Relaxed crystal structures

NaTl (Cmcm), relaxed in r2SCAN:
{"group": "Cmcm", "cell": {"a": 9.743, "b": 7.926, "c": 6.094}, "sites": [["Na", "8g", 0.1878, 0.3265, 0.25], ["Tl", "4a", 0, 0, 0], ["Tl", "4c", 0, 0.6497, 0.25]]}

NaTl (Fd-3m), relaxed in PBEsol:
{"group": "Fd-3m", "origin": 1, "cell": {"a": 7.481}, "sites": [["Tl", "8a", 0, 0, 0], ["Na", "8b", 0.5, 0.5, 0.5]]}

Li2YTl (Fm-3m), relaxed in r2SCAN:
{"group": "Fm-3m", "cell": {"a": 6.816}, "sites": [["Tl", "4a", 0, 0, 0], ["Y", "4b", 0.5, 0.5, 0.5], ["Li", "8c", 0.25, 0.25, 0.25]]}

Na2ScTl (Fm-3m), relaxed in r2SCAN:
{"group": "Fm-3m", "cell": {"a": 7.311}, "sites": [["Tl", "4a", 0, 0, 0], ["Sc", "4b", 0.5, 0.5, 0.5], ["Na", "8c", 0.25, 0.25, 0.25]]}

Na2YTl (Fm-3m), relaxed in r2SCAN:
{"group": "Fm-3m", "cell": {"a": 7.451}, "sites": [["Tl", "4a", 0, 0, 0], ["Y", "4b", 0.5, 0.5, 0.5], ["Na", "8c", 0.25, 0.25, 0.25]]}

Na5Tl2Bi (R3m), relaxed in r2SCAN:
{"group": "R3m", "cell": {"a": 5.288, "c": 27.075}, "sites": [["Bi", "3a", 0, 0, 0], ["Na", "3a", 0, 0, 0.1239], ["Na", "3a", 0, 0, 0.2459], ["Na", "3a", 0, 0, 0.3696], ["Tl", "3a", 0, 0, 0.4943], ["Na", "3a", 0, 0, 0.6185], ["Na", "3a", 0, 0, 0.7397], ["Tl", "3a", 0, 0, 0.866]]}

Li7Zr2Tl3 (I4/mmm), relaxed in r2SCAN:
{"group": "I4/mmm", "cell": {"a": 4.575, "c": 20.09}, "sites": [["Tl", "2a", 0, 0, 0], ["Tl", "4e", 0, 0, 0.3317], ["Zr", "4e", 0, 0, 0.1627], ["Li", "2b", 0, 0, 0.5], ["Li", "4d", 0, 0.5, 0.25], ["Li", "8g", 0, 0.5, 0.0748]]}

Li2ScTl (F-43m), relaxed in r2SCAN:
{"group": "F-43m", "cell": {"a": 6.787}, "sites": [["Tl", "4a", 0, 0, 0], ["Sc", "4c", 0.25, 0.25, 0.25], ["Li", "4b", 0.5, 0.5, 0.5], ["Li", "4d", 0.75, 0.75, 0.75]]}

Li2LuTl (Fm-3m), relaxed in r2SCAN:
{"group": "Fm-3m", "cell": {"a": 6.712}, "sites": [["Tl", "4a", 0, 0, 0], ["Lu", "4b", 0.5, 0.5, 0.5], ["Li", "8c", 0.25, 0.25, 0.25]]}

Li2ScTl (P4/nmm), relaxed in r2SCAN:
{"group": "P4/nmm", "origin": 1, "cell": {"a": 4.882, "c": 6.782}, "sites": [["Sc", "2a", 0, 0, 0], ["Li", "2b", 0, 0, 0.5], ["Tl", "2c", 0, 0.5, 0.2504], ["Li", "2c", 0, 0.5, 0.6984]]}

Li2ScTl (R-3m), relaxed in r2SCAN:
{"group": "R-3m", "cell": {"a": 4.825, "c": 24.058}, "sites": [["Tl", "3a", 0, 0, 0], ["Tl", "3b", 0, 0, 0.5], ["Sc", "6c", 0, 0, 0.3755], ["Li", "6c", 0, 0, 0.1214], ["Li", "6c", 0, 0, 0.2328]]}
